Relaxed structures from a DFT study of the etch step (*O)SiF3 + COF2(g) → *OCOF + SiF4(g) (COF2 breaking the last Si-O back bond; once the site has reacted with 2 HF) on amorphous SiO2 with 4.1 OH per nm²

They can include metastable forms, forms that only their symmetry keeps from distorting, and reference structures, such as a clean host or a free molecule. Many lattices were held, and may come from another functional. Learned potentials proposed many of the starting structures, and made any amorphous part.

A slab (1 C, 1 F, 13 H, 60 O and 28 Si atoms), relaxed in r2SCAN+rVV10 with the first 34 atoms held:
103
Lattice="12.0481 0 0 -0.1842 12.0409 0 0 0 25" pbc="T T F"
H 6.495 8.504 6
H 1.397 2.37 6.221
H 5.891 4.253 6.189
H 11.44 11.547 6.235
O 0.269 11.591 6.618
O 0.771 2.226 6.933
O 8.161 3.645 7.092
H 10.633 4.226 7.212
Si 6.606 3.958 7.436
Si 6.571 8.685 7.449
Si 0.771 0.764 7.654
O 7.192 10.182 7.744
H 2.94 4.14 7.884
Si 9.444 3.98 8.027
O 5.941 2.668 8.148
O 7.549 7.546 8.092
O 5.076 8.57 8.086
O 2.237 0.405 8.21
O 6.488 5.182 8.481
O 9.145 0.083 8.704
O 11.695 0.874 8.784
O 9.067 5.368 8.81
O 3.884 10.753 8.875
O 9.703 2.679 8.951
Si 7.654 6.183 8.968
Si 7.948 10.878 9.001
Si 3.326 0.06 9.347
Si 10.2 1.178 9.301
Si 4.285 9.267 9.312
O 8.806 9.659 9.647
O 2.968 8.441 9.835
O 6.863 11.426 10.101
O 5.329 9.28 10.562
O 2.308 11.819 10.685
Si 2.937 4.273 9.35
O 2.972 5.87 9.5
Si 5.341 2.522 9.648
O 4.483 1.148 9.66
O 4.301 3.699 10.001
O 1.696 3.593 10.181
O 7.342 6.468 10.527
Si 2.869 7.026 10.596
O 6.573 2.688 10.684
O 10.255 1.047 10.906
Si 9.277 9.521 11.193
O 1.453 6.801 11.354
O 10.835 9.866 11.376
O 4.165 7.046 11.583
Si 1.266 3.259 11.722
Si 7.16 11.521 11.717
O 11.704 3.069 11.801
O 9.005 8.043 11.755
O 9.025 3.147 11.921
Si 4.986 8.423 11.927
Si 10.355 2.204 12.039
Si 7.502 2.547 12.005
Si 7.682 7.132 11.952
Si 2.04 0.287 12.138
O 8.426 10.583 12.052
O 7.736 0.965 12.154
O 2.027 1.91 12.234
O 0.342 11.794 12.263
O 6.434 8.022 12.507
Si 11.677 10.396 12.636
O 1.676 4.53 12.67
Si 1.209 6.086 12.789
O 5.997 11.111 12.772
O 4.003 9.254 12.899
O 0.662 9.22 13.019
O 8.003 6.04 13.085
O 6.727 3.091 13.314
O 11.728 6.156 13.343
O 2.754 11.614 13.276
O 10.393 1.477 13.49
O 2.035 7.037 13.842
H 7.187 3.687 13.937
O 10.757 10.851 13.91
Si 3.428 10.312 13.983
Si 1.298 8.433 14.298
H 6.581 1.435 14.424
Si 6.101 11.221 14.42
Si 10.914 0.336 14.48
Si 8.219 6.254 14.685
Si 11.293 6.578 14.876
O 9.715 6.829 14.941
O 2.354 9.492 14.915
O 4.605 10.838 14.934
O 6.719 0.634 14.952
O 7.136 10.102 14.988
O 0.281 0.828 15.084
O 8.026 4.722 15.223
H 7.127 8.177 15.2
O 0.073 7.953 15.253
O 7.147 7.22 15.385
O 9.746 0.231 15.678
H 0.698 0.306 15.775
H 7.618 10.37 15.797
O 11.619 5.398 15.94
H 8.024 4.549 16.167
H 0.484 5.214 16.168
C 9.579 11.458 16.695
O 8.671 10.836 17.15
F 10.804 11.386 17.26
